Relaxed surfaces of PdAu (I41/amd)

Miller indices refer to the conventional cell with roughly a = 4.0 Å, c = 8.1 Å. A slab's termination, or an adsorbate's site, needn't be the most stable one. Unless it was free, the lattice is the bulk crystal's, which may come from another functional.

A (112) slab (8 Au and 8 Pd atoms), relaxed in RPBE:
16
Lattice="5.014 0 0 0 5.7723 0 0 0 21.3602" pbc="T T F"
Au 4.163 1.45 7.092
Au 1.656 5.766 7.092
Pd 1.663 2.885 7.177
Pd 4.17 4.331 7.177
Pd 0.004 0.003 9.491
Pd 2.511 1.44 9.491
Au 5.006 2.883 9.51
Au 2.499 4.332 9.51
Au 0.854 1.446 11.85
Pd 3.348 2.89 11.869
Pd 0.841 4.326 11.869
Au 3.361 5.769 11.85
Pd 4.197 1.444 14.183
Pd 1.69 5.771 14.183
Au 1.697 2.879 14.268
Au 4.204 4.336 14.268

A (112) slab with OH added as an adsorbate (8 Au, 1 H, 1 O and 8 Pd atoms), relaxed in RPBE with the first 8 atoms held:
18
Lattice="5.014 0 0 0 5.7723 0 0 0 21.3602" pbc="T T F"
Au 4.163 1.45 5.842
Au 1.656 5.766 5.842
Pd 1.663 2.885 5.927
Pd 4.17 4.331 5.927
Pd 0.004 0.003 8.241
Pd 2.511 1.44 8.241
Au 5.006 2.883 8.26
Au 2.499 4.332 8.26
Au 0.833 1.421 10.626
Pd 3.364 2.856 10.585
Pd 0.869 4.344 10.612
Au 3.359 5.757 10.596
Au 1.722 2.849 12.924
Au 4.273 4.204 12.935
Pd 4.24 1.337 13.011
Pd 1.775 5.682 13.009
O 3.006 0.616 14.661
H 2.568 1.378 15.081

A (112) slab with OH added as an adsorbate (8 Au, 1 H, 1 O and 8 Pd atoms), relaxed in RPBE with the first 8 atoms held:
18
Lattice="5.014 0 0 0 5.7723 0 0 0 21.3602" pbc="T T F"
Au 4.163 1.45 5.842
Au 1.656 5.766 5.842
Pd 1.663 2.885 5.927
Pd 4.17 4.331 5.927
Pd 0.004 0.003 8.241
Pd 2.511 1.44 8.241
Au 5.006 2.883 8.26
Au 2.499 4.332 8.26
Au 0.851 1.446 10.584
Pd 3.331 2.892 10.59
Au 3.342 5.764 10.575
Pd 0.863 4.329 10.688
Pd 4.158 1.429 12.842
Au 1.62 2.898 13.043
Au 4.119 4.318 12.982
Pd 1.613 5.732 12.995
O 1.646 1.191 14.705
H 2.539 1.156 15.097

A (112) slab with OH added as an adsorbate (8 Au, 1 H, 1 O and 8 Pd atoms), relaxed in RPBE with the first 8 atoms held:
18
Lattice="5.014 0 0 0 5.7723 0 0 0 21.3602" pbc="T T F"
Au 4.163 1.45 5.842
Au 1.656 5.766 5.842
Pd 1.663 2.885 5.927
Pd 4.17 4.331 5.927
Pd 0.004 0.003 8.241
Pd 2.511 1.44 8.241
Au 5.006 2.883 8.26
Au 2.499 4.332 8.26
Au 3.354 0.006 10.595
Au 0.831 1.447 10.601
Pd 3.36 2.869 10.625
Pd 0.841 4.331 10.591
Pd 1.692 0.017 12.909
Pd 4.19 1.451 13.037
Au 1.707 2.917 12.963
Au 4.209 4.341 12.968
O 4.404 1.264 15.011
H 3.66 0.73 15.347
